Relaxed structures from a DFT study of interstitial C at the Σ11 (113)[1-10] symmetric tilt grain boundary in fluorite CoSi2

They can include metastable forms and reference structures, such as a clean host or a free molecule. Learned potentials proposed many of the starting structures, and made any amorphous part.

A periodic cell (CCo60Si120), relaxed in r2SCAN with the first 26 atoms held:
181
Lattice="9.3966 6.233 0 -5.638 6.233 0 0 0 24.167" pbc="T T T"
Si -1.751 3.025 0.036
Si 1.753 2.995 0.038
Si 3.632 9.229 0.038
Si 0.128 9.258 0.036
Si -3.774 4.719 1.103
Si 3.744 4.719 1.103
Si 0.012 4.784 1.135
Si 1.891 11.017 1.135
Si -1.89 6.442 1.382
Si 5.627 6.442 1.382
Si 0.009 0.153 1.489
Si 1.889 6.386 1.489
Si 1.903 6.186 22.574
Si 3.783 12.419 22.574
Si -1.891 6.326 22.694
Si 5.626 6.326 22.694
Co -0.003 2.228 22.853
Co 1.876 8.461 22.853
Si -3.765 4.527 23.04
Si 3.752 4.527 23.04
Si -0.001 4.692 23.037
Si 1.878 10.925 23.037
Co -3.831 6.83 24.094
Co 3.687 6.83 24.094
Co 0.06 6.886 24.142
Co 7.578 6.886 24.142
Co -1.872 4.107 2.03
Co 5.645 4.106 2.03
Co 1.871 4.043 2.054
Co 3.749 10.275 2.052
Si 1.886 1.764 2.291
Si 0.003 8.029 2.287
Si 3.764 7.997 2.29
Si 7.519 8.03 2.287
Si -0.011 3.485 3.288
Si 3.77 3.482 3.273
Si 1.87 9.715 3.287
Si 5.649 9.715 3.272
Co 0 1.208 3.482
Co -1.869 7.435 3.455
Co 1.881 7.439 3.484
Co 5.645 7.435 3.452
Si 1.883 5.183 4.05
Si 3.765 11.418 4.047
Si -1.873 5.191 4.055
Si 5.646 5.19 4.055
Si -3.749 6.868 4.719
Si 0.002 6.881 4.747
Si 3.77 6.867 4.723
Si 7.514 6.879 4.742
Co -3.751 4.615 5.248
Co 0.003 4.624 5.262
Co 3.766 4.614 5.251
Co 1.887 10.855 5.256
Si -1.86 8.54 5.55
Si 5.648 8.542 5.547
Si 0.001 2.317 5.553
Si 1.887 8.548 5.557
Si -1.877 4.045 6.439
Si 1.885 4.038 6.425
Si 5.646 4.038 6.433
Si 3.767 10.264 6.427
Co 1.888 1.728 6.722
Co 3.768 7.956 6.732
Co 0.018 7.977 6.775
Co 7.519 7.978 6.764
Si -3.756 5.718 7.242
Si 3.762 5.712 7.249
Si 7.539 5.72 7.245
Si 0.017 5.72 7.257
Si 0.009 1.168 7.941
Si -1.876 7.401 7.947
Si 1.904 7.4 7.971
Si 5.641 7.405 7.962
Co -1.876 5.168 8.504
Co 1.89 5.15 8.508
Co 5.657 5.154 8.492
Co 3.773 11.379 8.5
Si 1.9 2.836 8.665
Si -1.884 2.881 8.736
Si 0.024 9.102 8.75
Si 3.78 9.061 8.687
Si -3.673 4.585 9.692
Si -0.064 4.607 9.675
Si 3.84 4.562 9.663
Si 1.834 10.813 9.659
Co 0.026 2.317 9.975
Co -1.882 8.483 10.002
Co 1.953 8.527 10.039
Co 5.619 8.513 10.028
Si -0.005 0.046 10.457
Si 5.662 6.177 10.513
Si 1.895 6.26 10.496
Si -1.862 6.138 10.601
Co 1.871 3.951 10.751
Co 3.777 10.212 10.777
Si 1.881 1.544 10.934
Si 0.029 7.914 10.959
Si 7.533 7.927 10.951
Si 3.808 7.77 11.081
Co 3.69 5.479 11.944
Co -3.829 5.639 12.026
Co 0.079 5.621 11.998
Co 7.629 5.627 11.95
Si 0.094 3.229 12.113
Si 3.663 3.153 12.103
Si 2.032 9.459 12.139
Si 5.529 9.518 12.119
Si 5.683 5.434 13.067
Si 1.857 1.465 13.212
Si 0.041 7.733 13.194
Si 7.509 7.77 13.19
Si -1.857 6.027 13.428
Si 3.854 7.497 13.395
Si 1.873 6.045 13.557
Si 3.711 12.346 13.567
Co 0.006 2.194 14.137
Co -1.884 8.303 14.118
Co 5.708 8.625 14.142
Co 1.939 8.368 14.151
C 5.32 6.723 14.318
Si 3.684 4.328 14.38
Si -0.012 4.479 14.372
Si -3.775 4.603 14.355
Si 1.922 10.619 14.427
Si 1.884 2.729 15.386
Si -1.83 2.821 15.384
Co 5.584 5.059 15.43
Si 0.004 8.973 15.352
Si 3.751 9.068 15.405
Co -1.882 5.082 15.543
Co 1.873 5.01 15.575
Co 3.732 11.319 15.589
Si 5.618 7.339 16.143
Si 0.003 1.081 16.152
Si -1.885 7.304 16.177
Si 1.878 7.269 16.154
Si -3.76 5.606 16.842
Si -0.003 5.617 16.819
Si 3.732 5.595 16.85
Si 7.48 5.627 16.807
Co 0.002 7.88 17.34
Co 3.768 7.853 17.336
Co 7.493 7.867 17.314
Co 1.876 1.623 17.37
Si -1.891 3.949 17.643
Si 5.618 3.951 17.598
Si 1.878 3.918 17.656
Si 3.752 10.173 17.656
Si -0.019 2.201 18.52
Si -1.877 8.427 18.541
Si 1.885 8.434 18.516
Si 5.636 8.437 18.55
Co -0.007 4.51 18.816
Co 3.762 4.495 18.848
Co 1.854 10.751 18.793
Co -3.764 4.495 18.86
Si 0.005 6.755 19.333
Si 3.75 6.752 19.339
Si 7.513 6.761 19.326
Si -3.772 6.749 19.352
Si -1.876 5.064 20.05
Si 1.871 5.063 20.038
Si 5.639 5.063 20.047
Si 3.738 11.296 20.035
Co -0.012 1.074 20.591
Co -1.878 7.297 20.599
Co 1.88 7.311 20.591
Co 5.638 7.3 20.597
Si -0.011 3.392 20.762
Si 3.764 3.356 20.824
Si 1.868 9.63 20.753
Si 5.642 9.59 20.83
Si 1.947 1.625 21.768
Si -0.079 7.882 21.784
Si 3.828 7.861 21.768
Si 7.436 7.881 21.789
Co 1.85 3.911 22.078
Co -1.855 3.961 22.098
Co 5.663 3.962 22.096
Co 3.726 10.146 22.077

A periodic cell (CCo60Si120), relaxed in r2SCAN with the first 26 atoms held:
181
Lattice="9.3966 6.233 0 -5.638 6.233 0 0 0 24.167" pbc="T T T"
Si -1.751 3.025 0.036
Si 1.753 2.995 0.038
Si 3.632 9.229 0.038
Si 0.128 9.258 0.036
Si -3.774 4.719 1.103
Si 3.744 4.719 1.103
Si 0.012 4.784 1.135
Si 1.891 11.017 1.135
Si -1.89 6.442 1.382
Si 5.627 6.442 1.382
Si 0.009 0.153 1.489
Si 1.889 6.386 1.489
Si 1.903 6.186 22.574
Si 3.783 12.419 22.574
Si -1.891 6.326 22.694
Si 5.626 6.326 22.694
Co -0.003 2.228 22.853
Co 1.876 8.461 22.853
Si -3.765 4.527 23.04
Si 3.752 4.527 23.04
Si -0.001 4.692 23.037
Si 1.878 10.925 23.037
Co -3.831 6.83 24.094
Co 3.687 6.83 24.094
Co 0.06 6.886 24.142
Co 7.578 6.886 24.142
Co -1.872 4.106 2.03
Co 5.645 4.106 2.03
Co 1.87 4.042 2.052
Co 3.75 10.276 2.054
Si 1.884 1.763 2.29
Si 0.001 8.029 2.287
Si 3.765 7.997 2.291
Si 7.52 8.028 2.287
Si -0.01 3.481 3.286
Si 3.769 3.481 3.272
Si 1.868 9.718 3.288
Si 5.649 9.715 3.273
Co 0.001 1.206 3.484
Co -1.872 7.434 3.452
Co 1.879 7.44 3.482
Co 5.648 7.435 3.454
Si 1.885 5.184 4.047
Si 3.762 11.416 4.05
Si -1.872 5.189 4.056
Si 5.644 5.19 4.055
Si -3.748 6.866 4.723
Si -0.003 6.878 4.742
Si 3.767 6.867 4.719
Si 7.518 6.88 4.747
Co 3.765 4.614 5.248
Co -3.752 4.613 5.251
Co 0.007 4.621 5.256
Co 1.881 10.856 5.262
Si -1.87 8.541 5.547
Si 5.656 8.539 5.55
Si 0.007 2.314 5.557
Si 1.879 8.549 5.553
Si -1.872 4.036 6.433
Si 1.887 4.029 6.427
Si 5.64 4.043 6.439
Si 3.764 10.27 6.425
Co 1.888 1.722 6.732
Co 3.766 7.96 6.722
Co 0.001 7.977 6.765
Co 7.534 7.975 6.775
Si -3.756 5.711 7.249
Si 0.021 5.718 7.245
Si 3.76 5.716 7.242
Si 7.533 5.719 7.257
Si 1.888 7.4 7.941
Si 5.641 7.4 7.947
Si 0.023 1.165 7.971
Si -1.877 7.403 7.962
Co 1.893 5.145 8.5
Co -1.861 5.153 8.492
Co 5.64 5.167 8.504
Co 3.768 11.382 8.508
Si 1.899 2.826 8.687
Si -1.856 2.867 8.75
Si -0.006 9.113 8.736
Si 3.778 9.067 8.665
Si -3.679 4.56 9.663
Si -0.046 4.578 9.659
Si 3.844 4.584 9.692
Si 1.815 10.838 9.675
Co 0.073 2.293 10.039
Co -1.899 8.511 10.028
Co 1.904 8.549 9.975
Co 5.635 8.481 10.002
Si 0.015 0.026 10.495
Si -1.857 6.176 10.513
Si 1.873 6.278 10.457
Si 5.655 6.137 10.601
Co 1.897 3.977 10.777
Co 3.75 10.183 10.751
Si 3.759 7.776 10.934
Si 0.014 7.926 10.951
Si 7.545 7.912 10.959
Si 1.928 1.535 11.08
Co -3.829 5.478 11.944
Co 0.111 5.624 11.95
Co 3.687 5.637 12.027
Co 7.596 5.619 11.999
Si 0.152 3.225 12.139
Si 3.648 3.283 12.119
Si 5.542 9.385 12.103
Si 1.974 9.461 12.113
Si -1.836 5.432 13.067
Si 3.736 7.696 13.212
Si 7.558 7.732 13.194
Si -0.009 7.767 13.19
Si 5.66 6.025 13.428
Si -3.662 7.496 13.394
Si 1.831 6.112 13.566
Si 3.753 12.277 13.557
Co 5.634 8.302 14.118
Co 1.885 8.425 14.137
Co -1.809 8.624 14.141
Co 0.06 2.134 14.151
C -2.196 6.722 14.317
Si -3.833 4.326 14.38
Si 0.043 4.385 14.427
Si 3.743 4.601 14.355
Si 1.868 10.711 14.372
Si -1.875 2.739 15.352
Si 1.871 2.833 15.405
Co -1.933 5.058 15.43
Si 3.763 8.961 15.386
Si 0.049 9.053 15.384
Co 5.636 5.081 15.543
Co 1.853 5.084 15.589
Co 3.753 11.242 15.575
Si -1.899 7.338 16.143
Si -0.002 1.034 16.154
Si 1.883 7.313 16.152
Si 5.632 7.303 16.178
Si -3.785 5.594 16.849
Si -0.036 5.626 16.807
Si 3.758 5.605 16.842
Si 7.514 5.616 16.819
Co 1.89 1.619 17.336
Co -0.024 7.866 17.314
Co 7.519 7.879 17.34
Co 3.756 7.855 17.37
Si 5.626 3.948 17.643
Si -1.899 3.95 17.598
Si 1.873 3.939 17.656
Si 3.758 10.15 17.656
Si 0.006 2.2 18.516
Si 1.86 8.433 18.52
Si 5.64 8.426 18.541
Si -1.881 8.437 18.55
Co -3.755 4.495 18.848
Co -0.025 4.518 18.793
Co 1.872 10.743 18.816
Co 3.753 4.495 18.86
Si -3.767 6.752 19.339
Si -0.004 6.76 19.326
Si 7.523 6.754 19.333
Si 3.746 6.749 19.352
Si -1.878 5.063 20.047
Si 1.859 5.063 20.035
Si 5.642 5.064 20.05
Si 3.751 11.295 20.038
Co 0.001 1.078 20.591
Co -1.879 7.299 20.597
Co 1.867 7.307 20.591
Co 5.639 7.297 20.599
Si -0.011 3.397 20.753
Si 3.763 3.357 20.83
Si 1.868 9.625 20.762
Si 5.644 9.589 20.824
Si 1.949 1.627 21.768
Si -0.082 7.881 21.789
Si 3.826 7.858 21.768
Si 7.439 7.881 21.785
Co 1.847 3.913 22.077
Co -1.854 3.962 22.096
Co 5.662 3.961 22.098
Co 3.73 10.144 22.079

A periodic cell (CCo60Si120), relaxed in r2SCAN with the first 26 atoms held:
181
Lattice="9.3966 6.233 0 -5.638 6.233 0 0 0 24.167" pbc="T T T"
Si -1.751 3.025 0.036
Si 1.753 2.995 0.038
Si 3.632 9.229 0.038
Si 0.128 9.258 0.036
Si -3.774 4.719 1.103
Si 3.744 4.719 1.103
Si 0.012 4.784 1.135
Si 1.891 11.017 1.135
Si -1.89 6.442 1.382
Si 5.627 6.442 1.382
Si 0.009 0.153 1.489
Si 1.889 6.386 1.489
Si 1.903 6.186 22.574
Si 3.783 12.419 22.574
Si -1.891 6.326 22.694
Si 5.626 6.326 22.694
Co -0.003 2.228 22.853
Co 1.876 8.461 22.853
Si -3.765 4.527 23.04
Si 3.752 4.527 23.04
Si -0.001 4.692 23.037
Si 1.878 10.925 23.037
Co -3.831 6.83 24.094
Co 3.687 6.83 24.094
Co 0.06 6.886 24.142
Co 7.578 6.886 24.142
Co -1.873 4.109 2.028
Co 5.644 4.111 2.03
Co 1.87 4.046 2.052
Co 3.75 10.278 2.051
Si 1.883 1.767 2.285
Si 0 8.033 2.282
Si 3.765 8 2.284
Si 7.517 8.033 2.283
Si -0.012 3.492 3.284
Si 3.769 3.493 3.272
Si 1.869 9.725 3.283
Si 5.649 9.722 3.269
Co -1.872 7.445 3.447
Co -0.003 1.215 3.478
Co 1.881 7.449 3.478
Co 5.644 7.443 3.45
Si -1.877 5.202 4.046
Si 1.88 5.196 4.041
Si 5.642 5.202 4.05
Si 3.76 11.429 4.039
Si -3.751 6.883 4.714
Si -0.003 6.892 4.734
Si 3.767 6.883 4.719
Si 7.513 6.895 4.74
Co -3.758 4.632 5.239
Co 3.76 4.634 5.248
Co 1.884 10.872 5.25
Co 0 4.638 5.25
Si -0.003 2.333 5.542
Si -1.871 8.559 5.536
Si 1.883 8.57 5.541
Si 5.648 8.559 5.542
Si -1.883 4.063 6.426
Si 1.88 4.061 6.42
Si 5.643 4.066 6.427
Si 3.763 10.296 6.424
Co 1.88 1.754 6.712
Co 0.006 8.001 6.749
Co 3.764 7.986 6.726
Co 7.523 8.004 6.757
Si -3.773 5.743 7.228
Si 0.001 5.74 7.234
Si 3.757 5.739 7.24
Si 7.539 5.748 7.234
Si 0.008 1.203 7.945
Si -1.88 7.421 7.921
Si 1.888 7.447 7.915
Si 5.641 7.436 7.951
Co -1.898 5.19 8.475
Co 1.869 5.178 8.514
Co 5.662 5.199 8.481
Co 3.763 11.422 8.505
Si -1.878 2.904 8.73
Si 1.884 2.857 8.662
Si 0.006 9.14 8.72
Si 3.775 9.106 8.672
Si -0.074 4.627 9.643
Si 3.848 4.589 9.609
Si -3.68 4.608 9.688
Si 1.817 10.869 9.676
Co 0.037 2.359 9.988
Co -1.893 8.498 9.95
Co 5.63 8.538 10.004
Co 1.907 8.58 10.001
Si 1.809 6.368 10.352
Si -0.019 0.076 10.484
Si -1.89 6.165 10.573
Si 5.662 6.152 10.594
Co 1.998 3.928 10.845
Co 3.763 10.253 10.761
Si 1.893 1.557 10.941
Si 3.785 7.795 10.938
Si -0.024 7.981 10.948
Si 7.533 7.953 10.951
C 1.858 5.501 11.963
Co -0.144 5.692 12.04
Co 7.622 5.666 12.021
Si 3.762 3.178 12.13
Si 0.041 3.28 12.111
Co 3.852 5.538 12.054
Co -3.859 5.631 12.073
Si 2.021 9.506 12.117
Si 5.516 9.486 12.116
Si 1.865 1.513 13.217
Si 3.779 7.708 13.204
Si -0.032 7.779 13.203
Si 7.532 7.772 13.185
Si 5.677 6.04 13.493
Si -1.919 6.062 13.526
Si 3.746 12.35 13.595
Si 1.854 6.124 13.689
Co 0.004 2.217 14.145
Co 1.887 8.4 14.11
Co 5.637 8.394 14.116
Co -1.899 8.389 14.156
Si 3.777 4.446 14.428
Si -3.769 4.462 14.382
Si -0.048 4.481 14.432
Si 1.881 10.702 14.383
Si -1.894 2.763 15.374
Si 1.877 2.758 15.393
Si 0.002 8.996 15.372
Si 3.764 8.991 15.372
Co -1.914 5.041 15.58
Co 1.869 5.037 15.586
Co 5.652 5.04 15.563
Co 3.754 11.269 15.576
Si -0.002 1.06 16.136
Si 5.636 7.287 16.139
Si -1.889 7.284 16.16
Si 1.878 7.302 16.164
Si -0.017 5.604 16.832
Si 3.766 5.59 16.842
Si 7.517 5.605 16.824
Si -3.773 5.592 16.855
Co 3.76 7.849 17.348
Co -0.004 7.858 17.347
Co 7.516 7.854 17.344
Co 1.872 1.613 17.36
Si 5.634 3.927 17.648
Si 3.761 10.152 17.647
Si -1.894 3.923 17.654
Si 1.88 3.918 17.657
Si -0.006 2.192 18.527
Si -1.883 8.418 18.537
Si 1.879 8.428 18.525
Si 5.64 8.418 18.532
Co -0.004 4.5 18.824
Co 1.88 10.735 18.82
Co -3.764 4.482 18.867
Co 3.757 4.484 18.858
Si -3.769 6.739 19.348
Si 0.005 6.744 19.339
Si 3.752 6.74 19.34
Si 7.522 6.745 19.339
Si -1.877 5.055 20.049
Si 1.873 5.057 20.043
Si 5.643 5.055 20.046
Si 3.751 11.288 20.046
Co -0.004 1.07 20.597
Co -1.877 7.291 20.597
Co 1.879 7.303 20.593
Co 5.639 7.29 20.595
Si 3.763 3.348 20.83
Si -0.009 3.384 20.767
Si 1.872 9.62 20.767
Si 5.642 9.578 20.833
Si 1.951 1.625 21.769
Si -0.079 7.879 21.787
Si 3.83 7.857 21.77
Si 7.435 7.878 21.789
Co 1.85 3.908 22.084
Co -1.855 3.959 22.1
Co 5.662 3.96 22.098
Co 3.729 10.141 22.086

A periodic cell (CCo60Si120), relaxed in r2SCAN with the first 26 atoms held:
181
Lattice="9.3966 6.233 0 -5.638 6.233 0 0 0 24.167" pbc="T T T"
Si -1.751 3.025 0.036
Si 1.753 2.995 0.038
Si 3.632 9.229 0.038
Si 0.128 9.258 0.036
Si -3.774 4.719 1.103
Si 3.744 4.719 1.103
Si 0.012 4.784 1.135
Si 1.891 11.017 1.135
Si -1.89 6.442 1.382
Si 5.627 6.442 1.382
Si 0.009 0.153 1.489
Si 1.889 6.386 1.489
Si 1.903 6.186 22.574
Si 3.783 12.419 22.574
Si -1.891 6.326 22.694
Si 5.626 6.326 22.694
Co -0.003 2.228 22.853
Co 1.876 8.461 22.853
Si -3.765 4.527 23.04
Si 3.752 4.527 23.04
Si -0.001 4.692 23.037
Si 1.878 10.925 23.037
Co -3.831 6.83 24.094
Co 3.687 6.83 24.094
Co 0.06 6.886 24.142
Co 7.578 6.886 24.142
Co -1.874 4.108 2.031
Co 5.644 4.107 2.031
Co 1.87 4.043 2.052
Co 3.748 10.276 2.054
Si 1.88 1.765 2.291
Si -0.005 8.03 2.288
Si 3.758 7.997 2.292
Si 7.514 8.03 2.288
Si -0.013 3.485 3.288
Si 3.765 3.482 3.272
Si 1.865 9.718 3.289
Si 5.645 9.717 3.274
Co -0.006 1.208 3.485
Co -1.879 7.435 3.455
Co 1.87 7.441 3.486
Co 5.64 7.436 3.452
Si 1.87 5.186 4.047
Si 3.751 11.418 4.049
Si -1.882 5.191 4.057
Si 5.633 5.192 4.056
Si -3.758 6.87 4.726
Si 3.76 6.87 4.721
Si 7.506 6.882 4.745
Si -0.013 6.884 4.75
Co 3.749 4.616 5.247
Co -3.765 4.618 5.252
Co -0.006 4.624 5.26
Co 1.872 10.857 5.262
Si 5.636 8.543 5.548
Si -0.013 2.32 5.555
Si -1.885 8.543 5.552
Si 1.863 8.551 5.559
Si -1.887 4.043 6.436
Si 1.872 4.039 6.435
Si 5.624 4.045 6.434
Si 3.752 10.27 6.429
Co 1.867 1.73 6.735
Co 3.749 7.962 6.725
Co -0.016 7.984 6.779
Co 7.509 7.978 6.772
Si -3.771 5.718 7.25
Si 0.006 5.726 7.249
Si 3.731 5.72 7.24
Si 7.512 5.72 7.255
Si -0.003 1.175 7.955
Si -1.905 7.413 7.975
Si 1.875 7.411 7.955
Si 5.623 7.407 7.952
Co -1.879 5.173 8.487
Co 1.869 5.159 8.518
Co 5.608 5.168 8.486
Co 3.752 11.372 8.518
Si 1.868 2.838 8.689
Si -1.893 2.888 8.74
Si -0.028 9.119 8.745
Si 3.746 9.078 8.677
Si -3.687 4.586 9.676
Si -0.08 4.611 9.68
Si 3.815 4.58 9.698
Si 1.796 10.841 9.655
Co 0.01 2.323 10.017
Co -1.943 8.506 10.046
Co 5.588 8.521 9.998
Co 1.905 8.57 9.997
Si -0.029 0.073 10.415
Si 1.852 6.284 10.489
Si -1.858 6.175 10.558
Si 5.596 6.157 10.552
Co 1.861 3.974 10.78
Co 3.749 10.308 10.912
Si 3.746 7.793 10.961
Si -0.008 7.941 10.955
Si 7.5 7.918 10.954
Si 1.841 1.547 11.072
Co 7.452 5.627 11.921
Co -3.669 5.5 11.959
Co 0.093 5.685 11.995
Si 3.635 3.228 12.137
Si 0.096 3.307 12.114
Co 3.669 5.579 12.053
Si 5.638 9.385 12.114
Si 1.881 9.455 12.118
Si 3.726 11.6 13.075
Si 3.749 7.69 13.219
Si 7.574 7.658 13.201
Si -0.014 7.766 13.193
Si 1.784 1.26 13.384
Si -1.85 6.021 13.448
Si 5.628 5.996 13.449
Si 1.88 6.105 13.564
Co -0.058 2.39 14.128
Co -1.931 8.345 14.127
Co 5.656 8.287 14.124
Co 1.873 8.395 14.149
C 0.298 0.49 14.289
Si -3.659 4.333 14.362
Si 3.749 4.443 14.373
Si 0.026 4.591 14.353
Si 1.812 10.625 14.414
Si -1.919 2.766 15.379
Si 1.915 2.834 15.392
Si -0.038 8.968 15.375
Si 3.781 8.972 15.361
Co 3.814 11.291 15.41
Co -1.867 5.042 15.549
Co 5.621 5.021 15.549
Co 1.903 5.077 15.589
Si 0.025 1.096 16.137
Si -1.874 7.282 16.161
Si 1.882 7.31 16.164
Si 5.635 7.261 16.16
Si -3.728 5.596 16.834
Si 0.005 5.61 16.825
Si 7.532 5.593 16.775
Si 3.771 5.611 16.854
Co 1.872 1.619 17.329
Co 7.541 7.831 17.314
Co -0.001 7.857 17.358
Co 3.772 7.881 17.351
Si -1.873 3.919 17.644
Si 5.633 3.926 17.643
Si 3.776 10.186 17.585
Si 1.894 3.933 17.659
Si 0.004 2.201 18.535
Si -1.884 8.429 18.532
Si 1.884 8.428 18.524
Si 5.663 8.417 18.526
Co -3.758 4.487 18.833
Co 0.003 4.505 18.822
Co 1.902 10.745 18.779
Co 3.767 4.495 18.862
Si -3.764 6.747 19.333
Si 0.009 6.748 19.346
Si 7.534 6.749 19.332
Si 3.756 6.753 19.336
Si -1.875 5.058 20.042
Si 1.879 5.064 20.046
Si 5.661 5.059 20.034
Si 3.762 11.29 20.034
Co 0.003 1.072 20.594
Co -1.88 7.294 20.591
Co 1.883 7.311 20.596
Co 5.65 7.294 20.589
Si 1.879 9.631 20.749
Si -0.007 3.391 20.767
Si 3.765 3.352 20.829
Si 5.644 9.587 20.817
Si 1.952 1.626 21.769
Si -0.08 7.881 21.785
Si 3.836 7.86 21.765
Si 7.44 7.88 21.787
Co 1.851 3.909 22.083
Co -1.856 3.962 22.094
Co 5.666 3.963 22.09
Co 3.729 10.143 22.079

A periodic cell (CCo60Si120), relaxed in r2SCAN with the first 26 atoms held:
181
Lattice="9.3966 6.233 0 -5.638 6.233 0 0 0 24.167" pbc="T T T"
Si -1.751 3.025 0.036
Si 1.753 2.995 0.038
Si 3.632 9.229 0.038
Si 0.128 9.258 0.036
Si -3.774 4.719 1.103
Si 3.744 4.719 1.103
Si 0.012 4.784 1.135
Si 1.891 11.017 1.135
Si -1.89 6.442 1.382
Si 5.627 6.442 1.382
Si 0.009 0.153 1.489
Si 1.889 6.386 1.489
Si 1.903 6.186 22.574
Si 3.783 12.419 22.574
Si -1.891 6.326 22.694
Si 5.626 6.326 22.694
Co -0.003 2.228 22.853
Co 1.876 8.461 22.853
Si -3.765 4.527 23.04
Si 3.752 4.527 23.04
Si -0.001 4.692 23.037
Si 1.878 10.925 23.037
Co -3.831 6.83 24.094
Co 3.687 6.83 24.094
Co 0.06 6.886 24.142
Co 7.578 6.886 24.142
Co 1.87 4.044 2.049
Co -1.873 4.108 2.027
Co 5.641 4.107 2.026
Co 3.747 10.277 2.048
Si 1.878 1.767 2.284
Si -0.008 8.032 2.279
Si 3.755 8 2.281
Si 7.511 8.031 2.279
Si -0.012 3.488 3.277
Si 3.764 3.489 3.269
Si 1.861 9.718 3.273
Si 5.645 9.719 3.26
Co -1.88 7.443 3.447
Co 5.634 7.442 3.441
Co -0.009 1.214 3.475
Co 1.867 7.446 3.473
Si -1.883 5.202 4.042
Si 1.873 5.194 4.035
Si 5.621 5.201 4.039
Si 3.744 11.428 4.034
Si -3.76 6.882 4.713
Si -0.015 6.893 4.737
Si 3.754 6.878 4.7
Si 7.503 6.891 4.727
Co -3.769 4.627 5.227
Co 0 4.638 5.238
Co 3.746 4.632 5.244
Co 1.854 10.868 5.231
Si -0.013 2.333 5.538
Si -1.888 8.558 5.537
Si 1.857 8.564 5.535
Si 5.629 8.554 5.526
Si -1.887 4.059 6.398
Si 1.869 4.062 6.425
Si 5.62 4.066 6.429
Si 3.739 10.271 6.376
Co 1.866 1.754 6.715
Co 3.74 7.969 6.696
Co 7.503 7.999 6.742
Co -0.016 8.005 6.753
Si -3.787 5.741 7.21
Si 0.011 5.75 7.221
Si 3.732 5.733 7.239
Si 7.484 5.745 7.208
Si -0.011 1.196 7.935
Si -1.902 7.439 7.95
Si 1.865 7.426 7.934
Si 5.615 7.419 7.914
Co -1.87 5.198 8.427
Co 3.699 11.389 8.422
Co 1.866 5.185 8.519
Co 5.615 5.195 8.494
Si 3.733 9.075 8.633
Si -1.895 2.912 8.704
Si 1.865 2.871 8.662
Si -0.027 9.139 8.725
Si -3.716 4.562 9.511
Si 1.783 10.837 9.637
Si 3.818 4.63 9.695
Si -0.094 4.655 9.666
Co 0.004 2.395 9.972
Co 1.867 8.549 9.982
Co 5.6 8.491 9.954
Co -1.931 8.572 9.993
Si -0.086 0.098 10.348
Si -1.912 6.198 10.496
Si 1.826 6.296 10.513
Si 5.659 6.153 10.607
Co 3.712 10.19 10.671
Co 1.86 4.019 10.792
Si 3.744 7.787 10.919
Si -0.041 7.945 10.937
Si 7.51 7.966 10.928
Si 1.846 1.596 10.95
Co -3.965 5.591 11.53
Co 0.002 5.681 12.047
Co 7.662 5.66 12.049
Si 0.066 3.304 12.115
Si 3.651 3.272 12.105
Co 3.718 5.639 12.054
Si 2.015 9.5 12.106
Si 5.47 9.47 12.058
Si 3.767 7.738 13.203
Si 0.036 7.828 13.166
Si 7.538 7.806 13.162
Si 1.909 1.42 13.273
C -3.618 5.705 13.374
Si 5.686 6.077 13.473
Si 1.862 6.116 13.563
Si -1.752 6.134 13.722
Si 3.784 12.361 13.704
Co 0.022 2.198 14.12
Co -1.853 8.443 14.114
Co 1.907 8.446 14.128
Co 5.646 8.445 14.102
Si 0.028 4.463 14.42
Si 3.768 4.504 14.351
Si 1.897 10.714 14.397
Si -3.731 4.395 14.693
Si -1.838 2.765 15.385
Si 1.906 2.779 15.373
Si 0.02 9.022 15.37
Si 3.756 8.999 15.393
Co 5.639 5.065 15.534
Co 1.907 5.059 15.575
Co -1.777 5.027 15.709
Co 3.717 11.265 15.676
Si -1.857 7.299 16.144
Si 1.896 7.309 16.133
Si 5.648 7.308 16.122
Si 0.012 1.063 16.151
Si 3.78 5.602 16.84
Si 7.484 5.619 16.847
Si -3.733 5.606 16.9
Si 0.073 5.636 16.881
Co 1.895 1.629 17.346
Co 0.02 7.883 17.342
Co 3.775 7.848 17.354
Co 7.521 7.857 17.351
Si 5.638 3.947 17.639
Si -1.864 3.904 17.721
Si 1.904 3.929 17.65
Si 3.764 10.138 17.704
Si 0.013 2.197 18.528
Si -1.863 8.428 18.535
Si 1.895 8.433 18.529
Si 5.646 8.422 18.54
Co 0.031 4.503 18.846
Co 1.872 10.738 18.837
Co -3.751 4.485 18.889
Co 3.771 4.493 18.86
Si -3.758 6.749 19.345
Si 3.759 6.747 19.348
Si 7.528 6.747 19.346
Si 0.017 6.756 19.338
Si -1.856 5.061 20.061
Si 1.894 5.06 20.056
Si 5.645 5.061 20.057
Si 3.754 11.292 20.056
Co 0.005 1.072 20.596
Co -1.872 7.297 20.594
Co 1.886 7.306 20.596
Co 5.646 7.295 20.6
Si 0.002 3.384 20.777
Si 3.768 3.351 20.829
Si 1.872 9.619 20.773
Si 5.645 9.577 20.845
Si 1.956 1.625 21.771
Si -0.076 7.879 21.788
Si 3.833 7.858 21.773
Si 7.441 7.878 21.792
Co 1.854 3.907 22.089
Co -1.853 3.959 22.103
Co 5.662 3.96 22.101
Co 3.729 10.141 22.089
